Relaxed point defects in Fe3Pd (Fm-3m)

Each is one defect in a periodic cell, named by the atoms that it adds and removes. Nearby atoms may have rearranged, and its site needn't be the most stable one. Unless it was free, the lattice is the bulk crystal's, which may come from another functional.

One interstitial H atom (Fe24HPd8, net moment 73.3 μB), relaxed in r2SCAN with the lattice free:
33
Lattice="0.0002 -5.8709 -5.8703 -6.0237 -5.8709 0.0003 0.0002 5.8709 -5.8703" pbc="T T T"
Fe -1.493 -1.446 -10.319
Fe -4.542 -4.352 -10.248
Pd -6.012 -5.871 -8.817
Pd -2.908 -2.936 -8.831
Fe -4.491 -7.372 -7.396
Fe -4.491 -4.371 -7.396
Fe -4.542 -1.519 -7.413
Fe -1.493 -4.425 -7.342
Fe -1.506 -1.426 -7.322
Fe -1.506 1.425 -7.322
Pd -6.014 -8.793 -5.896
Fe -5.885 -5.871 -5.896
Pd -3.061 -5.871 -5.895
Fe -0.036 -5.871 -5.896
Pd -6.014 -2.949 -5.896
Fe -3.005 -2.932 -5.896
Pd -3.277 0 -5.895
H -1.519 0 -5.903
Fe -1.506 -1.426 -4.47
Fe -1.506 1.425 -4.47
Fe -4.492 -7.372 -4.396
Fe -4.492 -4.37 -4.396
Fe -1.493 -4.425 -4.449
Fe -4.542 -1.519 -4.378
Pd -6.012 -5.871 -2.974
Fe -3.005 -5.871 -2.957
Pd -2.908 -2.936 -2.961
Fe -0.008 -2.936 -2.961
Fe -3.005 0 -2.964
Fe -0.008 2.935 -2.961
Fe -4.542 -4.353 -1.543
Fe -1.493 -1.446 -1.472
Fe -3.006 -2.939 -0.026

One interstitial O atom (Fe48OPd16, net moment 148.4 μB), relaxed in r2SCAN with the lattice free:
65
Lattice="-6.0233 5.8932 5.8932 -6.0233 -5.8932 5.8932 6.0233 -5.8932 5.8932" pbc="T T T"
Fe -2.972 -0.004 2.968
Pd -0.029 -0.004 2.992
Fe 1.501 -1.498 4.417
Fe -1.512 -1.498 4.462
Fe -3.054 -2.954 5.888
Pd 0.04 -2.98 5.888
Pd -3.052 -0.004 5.888
Fe -0.008 -0.004 5.888
Fe -3.054 2.946 5.888
Fe -1.544 -4.462 7.323
Fe -1.512 -1.498 7.313
Fe -7.509 -4.403 7.382
Fe -4.627 -4.358 7.427
Fe 1.62 -4.397 7.388
Fe -4.523 -1.475 7.382
Fe 1.501 -1.498 7.359
Fe -7.536 -1.429 7.382
Fe -7.536 1.422 7.382
Fe -4.523 1.467 7.382
Fe -7.509 4.395 7.382
Fe -4.627 4.35 7.427
Fe -3.054 -5.897 8.831
Pd 0.041 -5.897 8.805
Pd -2.971 -2.98 8.805
Fe -0.022 -2.984 8.8
Fe -2.972 -0.004 8.807
Pd -0.029 -0.004 8.783
Pd -8.995 -2.921 8.864
Fe -6.045 -2.916 8.868
Pd -5.983 -0.004 8.864
Pd -8.995 2.913 8.864
Fe -6.045 2.909 8.868
Fe 1.396 -1.543 10.242
Fe 1.501 -7.368 10.286
Fe -1.512 -7.323 10.286
Fe -1.512 -4.471 10.286
Fe -4.523 -4.402 10.31
Fe 1.501 -4.426 10.286
Fe -4.403 -1.504 10.281
Fe -1.486 -1.498 10.287
Fe -7.568 -1.439 10.346
Fe -7.568 1.431 10.346
Fe -4.403 1.497 10.281
Fe -7.536 -4.402 10.355
Fe -2.972 -8.816 11.781
Pd -0.029 -8.793 11.781
Pd -3.052 -5.897 11.781
Fe -0.008 -5.897 11.781
Fe -2.972 -2.977 11.781
Pd -0.029 -3.001 11.781
Pd -5.983 -2.921 11.781
Pd -9.468 -0.004 11.781
O -7.353 -0.004 11.781
Fe -5.504 -0.004 11.781
Pd -2.886 -0.004 11.781
Fe -0.078 -0.004 11.781
Fe -7.536 -4.402 13.207
Fe -7.568 -1.439 13.216
Fe -4.523 -4.402 13.252
Fe -4.403 -1.504 13.281
Fe -3.054 -5.897 14.731
Pd -8.995 -2.921 14.698
Fe -6.045 -2.916 14.694
Fe -4.627 -4.358 16.135
Fe -7.509 -4.403 16.18

One interstitial C atom (CFe48Pd16, net moment 146.6 μB), relaxed in r2SCAN with the lattice free:
65
Lattice="-6.0287 5.8771 5.8772 -6.0287 -5.8772 5.8772 6.0287 -5.8771 5.8772" pbc="T T T"
Fe -2.984 -0.004 2.955
Pd -0.031 -0.004 2.975
Fe -1.512 -1.496 4.445
Fe 1.507 -1.489 4.397
Fe -3.037 -2.956 5.872
Pd 0.048 -2.96 5.872
Pd -3.048 -0.004 5.872
Fe -0.005 -0.004 5.872
Fe -3.037 2.949 5.872
Fe -1.513 -4.481 7.271
Fe -1.512 -1.496 7.298
Fe 1.507 -1.489 7.346
Fe -7.527 -4.392 7.36
Fe -4.621 -4.354 7.398
Fe 1.596 -4.392 7.361
Fe -4.522 -1.478 7.357
Fe -7.54 -1.431 7.364
Fe -7.54 1.423 7.364
Fe -4.522 1.471 7.357
Fe -4.621 4.347 7.398
Fe -7.527 4.385 7.36
Fe -3.037 -5.881 8.796
Pd 0.048 -5.881 8.792
Pd -2.97 -2.973 8.779
Fe -0.016 -2.972 8.781
Pd -8.999 -2.911 8.841
Fe -6.045 -2.913 8.84
Pd -5.98 -0.004 8.828
Fe -2.984 -0.004 8.788
Pd -0.031 -0.004 8.768
Pd -8.999 2.904 8.841
Fe -6.045 2.905 8.84
Fe 1.408 -1.53 10.222
Fe 1.507 -7.355 10.263
Fe -1.511 -7.308 10.257
Fe -1.512 -4.454 10.257
Fe -7.54 -4.389 10.322
Fe -4.522 -4.395 10.274
Fe 1.507 -4.406 10.263
Fe -4.433 -1.493 10.26
Fe -1.499 -1.492 10.26
Fe -7.542 -1.403 10.349
Fe -7.542 1.396 10.349
Fe -4.433 1.485 10.26
Fe -2.984 -8.797 11.749
Pd -0.031 -8.777 11.749
Pd -3.048 -5.881 11.749
Fe -0.005 -5.881 11.749
Fe -2.984 -2.964 11.749
Pd -0.031 -2.984 11.749
Pd -5.98 -2.924 11.749
Pd -9.427 -0.004 11.749
C -7.444 -0.004 11.749
Fe -5.618 -0.004 11.749
Pd -2.927 -0.004 11.749
Fe -0.088 -0.004 11.749
Fe -7.542 -1.403 13.148
Fe -7.54 -4.389 13.176
Fe -4.522 -4.395 13.223
Fe -4.433 -1.493 13.238
Fe -3.037 -5.881 14.701
Pd -8.999 -2.911 14.656
Fe -6.045 -2.913 14.658
Fe -7.527 -4.392 16.137
Fe -4.621 -4.354 16.099

One interstitial F atom (FFe48Pd16, net moment 148.2 μB), relaxed in r2SCAN with the lattice free:
65
Lattice="-6.0215 5.907 5.907 -6.0214 -5.907 5.907 6.0215 -5.907 5.907" pbc="T T T"
Fe -2.968 -0.004 2.977
Pd -0.02 -0.004 3
Fe 1.498 -1.496 4.442
Fe -1.51 -1.505 4.465
Fe -3.051 -2.954 5.901
Pd 0.03 -3.003 5.901
Pd -3.029 -0.004 5.901
Fe -0.004 -0.004 5.901
Fe -3.051 2.947 5.901
Fe -1.51 -1.505 7.338
Fe -7.5 -4.409 7.403
Fe -4.62 -4.37 7.442
Fe -1.567 -4.413 7.399
Fe 1.629 -4.411 7.401
Fe -4.524 -1.463 7.394
Fe 1.498 -1.496 7.361
Fe -7.531 -1.44 7.402
Fe -7.531 1.433 7.402
Fe -4.524 1.456 7.394
Fe -7.5 4.402 7.403
Fe -4.62 4.363 7.442
Pd 0.03 -5.911 8.809
Pd -3.009 -2.972 8.84
Fe -0.031 -2.992 8.82
Fe -2.968 -0.004 8.826
Pd -0.02 -0.004 8.802
Fe -3.051 -5.911 8.858
Pd -9.03 -2.942 8.87
Fe -6.052 -2.923 8.889
Pd -5.991 -0.004 8.901
Pd -9.03 2.935 8.87
Fe -6.052 2.915 8.889
Fe 1.498 -7.37 10.316
Fe -1.51 -7.347 10.307
Fe -1.51 -4.474 10.307
Fe 1.498 -4.451 10.316
Fe -4.524 -4.418 10.349
Fe -7.588 -1.502 10.31
Fe -4.393 -1.503 10.309
Fe -1.478 -1.505 10.307
Fe 1.401 -1.544 10.268
Fe -7.588 1.494 10.31
Fe -4.393 1.496 10.309
Fe -7.531 -4.41 10.372
Fe -2.968 -8.835 11.808
Pd -0.02 -8.811 11.808
Pd -3.029 -5.911 11.808
Fe -0.004 -5.911 11.808
Fe -2.968 -2.986 11.808
Pd -0.02 -3.01 11.808
Pd -5.991 -2.911 11.808
Pd -9.518 -0.004 11.808
F -7.282 -0.004 11.808
Fe -5.421 -0.004 11.808
Pd -2.844 -0.004 11.808
Fe -0.08 -0.004 11.808
Fe -7.531 -4.41 13.245
Fe -4.524 -4.418 13.268
Fe -7.588 -1.502 13.306
Fe -4.393 -1.503 13.308
Pd -9.03 -2.942 14.747
Fe -6.052 -2.923 14.727
Fe -3.051 -5.911 14.759
Fe -7.5 -4.409 16.214
Fe -4.62 -4.37 16.175
